Relaxed point defects in BeHgTe2 (P42/m)

Each is one defect in a periodic cell, named by the atoms that it adds and removes. Nearby atoms may have rearranged, and its site needn't be the most stable one. Unless it was free, the lattice is the bulk crystal's, which may come from another functional.

One interstitial H atom (Be12HHg12Te24, charge +1), loosely relaxed in r2SCAN+rVV10:
49
Lattice="-6.6797 6.6797 5.7838 -6.6797 -6.6797 5.7838 13.3593 0 5.7838" pbc="T T T"
Be -0.275 -0.283 1.788
Hg -3.364 -0.014 2.931
Te 1.23 -1.696 3.023
Hg 3.317 -0.015 3.036
Te -1.214 1.585 2.985
Be 6.666 -0.007 4.337
Be -0.031 -0.05 4.483
Te -4.919 -5.326 5.55
Te -5.018 1.205 5.727
Te 5.028 -1.231 5.779
Te 1.599 1.235 5.847
Te 8.3 1.208 5.774
Hg -0.061 -3.383 5.881
Te -1.682 -1.264 5.878
Hg -0.017 3.362 5.86
H -5.61 -5.656 7.09
Be -6.639 -0.007 7.194
Be 6.639 0.031 7.197
Be -0.029 -0.017 7.277
Te -5.484 -1.646 8.645
Te 7.877 -1.627 8.618
Te -7.869 1.629 8.63
Te 5.43 1.654 8.648
Te -1.265 -5.062 8.687
Te 1.231 -1.646 8.674
Hg -3.374 -0.014 8.719
Hg 3.325 0.008 8.665
Te -1.265 1.622 8.694
Te 1.214 5.044 8.678
Be -6.71 -0.027 10.106
Be -0.014 -0.015 10.101
Be 6.662 0.046 10.076
Hg 6.717 -3.242 11.26
Hg -0.007 -3.355 11.53
Te -1.637 -1.243 11.543
Te 5.046 -1.202 11.54
Te 1.624 1.237 11.513
Hg -0.011 3.344 11.488
Hg 6.762 3.346 11.482
Te 5.151 5.481 11.534
Te -8.346 -1.22 11.568
Te -5.099 1.199 11.576
Be 0.002 0 12.94
Be -6.725 -0.023 13.021
Hg 3.409 -0.035 14.269
Te 1.256 -1.608 14.382
Hg -3.366 0.007 14.401
Te -1.236 1.62 14.396
Be 0.029 0.01 15.81

One interstitial H atom (Be12HHg12Te24, charge -1), loosely relaxed in r2SCAN+rVV10:
49
Lattice="-6.6797 6.6797 5.7838 -6.6797 -6.6797 5.7838 13.3593 0 5.7838" pbc="T T T"
Be -0.747 -0.681 2.076
H -1.367 -1.862 2.799
Hg -3.105 -1.507 2.786
Te 1.366 -1.467 2.987
Te -1.493 1.476 2.987
Be 6.459 0.071 4.222
Be 0.15 0.183 4.366
Te -4.798 -4.883 5.258
Te 4.889 -1.097 5.74
Te -4.849 1.186 5.734
Te 8.155 1.197 5.709
Hg -6.345 3.419 5.698
Te 1.74 1.364 5.83
Hg 0.053 3.424 5.761
Hg 0.036 -3.245 5.854
Te -1.483 -1.057 5.908
Hg -6.926 -3.797 6.665
Be -6.518 0.009 7.182
Be 6.606 0.003 7.204
Be 0.16 0.165 7.314
Hg -3.821 -6.143 7.585
Te -1.428 -5.002 8.578
Te -7.719 1.702 8.566
Te 1.134 5.13 8.625
Te 7.647 -1.737 8.657
Te -5.346 -1.568 8.712
Hg -3.251 0.067 8.684
Te -1.181 1.742 8.72
Te 1.273 -1.538 8.764
Te 5.565 1.583 8.832
Hg 3.447 -0.018 8.932
Be -6.621 0.082 10.083
Be 0.008 0.097 10.166
Be 6.802 -0.068 10.255
Te 5.395 5.554 11.314
Te -8.295 -1.176 11.428
Hg -0.108 -3.339 11.53
Hg -0.168 3.464 11.533
Te -1.629 -1.144 11.598
Te -5.06 1.291 11.582
Te 1.57 1.423 11.574
Te 5.214 -1.364 11.66
Be -6.77 0.104 12.978
Be -0.004 0.12 13.007
Hg 3.527 0.079 14.136
Te 1.369 -1.478 14.315
Te -1.282 1.702 14.443
Hg -3.375 0.029 14.506
Be 0.282 0.239 15.793

One interstitial H atom (Be12HHg12Te24, atomic moments summing to 0.6 μB), relaxed in r2SCAN+rVV10:
49
Lattice="-6.6797 6.6797 5.7838 -6.6797 -6.6797 5.7838 13.3593 0 5.7838" pbc="T T T"
Be -0.075 -0.109 1.814
Hg -3.391 0.039 2.942
Hg 3.309 -0.087 2.954
Te -1.27 1.643 3.031
Te 1.212 -1.73 3.14
Be 6.648 -0.002 4.327
Be -0.061 -0.016 4.463
Te -4.828 -5.28 5.303
Hg -0.052 -3.37 5.849
Te 5.03 -1.219 5.788
Te -5.05 1.221 5.75
Te 1.579 1.249 5.843
Te 8.293 1.213 5.752
Hg -6.565 3.42 5.777
Hg -0.055 3.359 5.835
Te -1.69 -1.263 5.875
H -5.64 -5.996 7.082
Be -6.656 -0.025 7.197
Be 6.656 0.029 7.208
Be -0.041 -0.004 7.265
Te 7.877 -1.61 8.63
Te -7.856 1.63 8.612
Te -1.301 -5.081 8.682
Te -5.487 -1.654 8.664
Te 1.221 -1.636 8.666
Hg -3.381 -0.02 8.703
Hg 3.329 0.003 8.664
Te -1.28 1.625 8.697
Te 5.437 1.638 8.68
Te 1.198 5.042 8.676
Be -6.726 -0.018 10.102
Be -0.029 -0.013 10.098
Be 6.648 0.007 10.109
Hg -0.013 -3.356 11.518
Hg 6.737 -3.347 11.465
Te -1.652 -1.254 11.528
Te 1.611 1.243 11.501
Hg -0.025 3.348 11.538
Te 5.066 -1.266 11.566
Te -8.365 -1.211 11.563
Te -5.115 1.191 11.579
Te 5.269 5.607 11.572
Be -0.007 -0.016 12.93
Be -6.738 -0.022 13.025
Te 1.273 -1.639 14.311
Hg 3.358 0.044 14.264
Te -1.253 1.614 14.35
Hg -3.366 -0.009 14.422
Be 0.105 0.05 15.741
